Relaxed crystal structures

YGa2Si2 (P-3m1), relaxed in r2SCAN:
{"group": "P-3m1", "cell": {"a": 4.256, "c": 6.405}, "sites": [["Y", "1a", 0, 0, 0], ["Ga", "2d", "1/3", "2/3", 0.3398], ["Si", "2d", "1/3", "2/3", 0.7286]]}

YSi2B2 (I4/mmm), relaxed in r2SCAN:
{"group": "I4/mmm", "cell": {"a": 4.023, "c": 8.173}, "sites": [["Y", "2a", 0, 0, 0], ["B", "4d", 0, 0.5, 0.25], ["Si", "4e", 0, 0, 0.3488]]}

AcAl2Si2 (P-3m1), relaxed in PBEsol:
{"group": "P-3m1", "cell": {"a": 4.249, "c": 7.18}, "sites": [["Ac", "1a", 0, 0, 0], ["Al", "2d", "1/3", "2/3", 0.3662], ["Si", "2d", "1/3", "2/3", 0.7199]]}
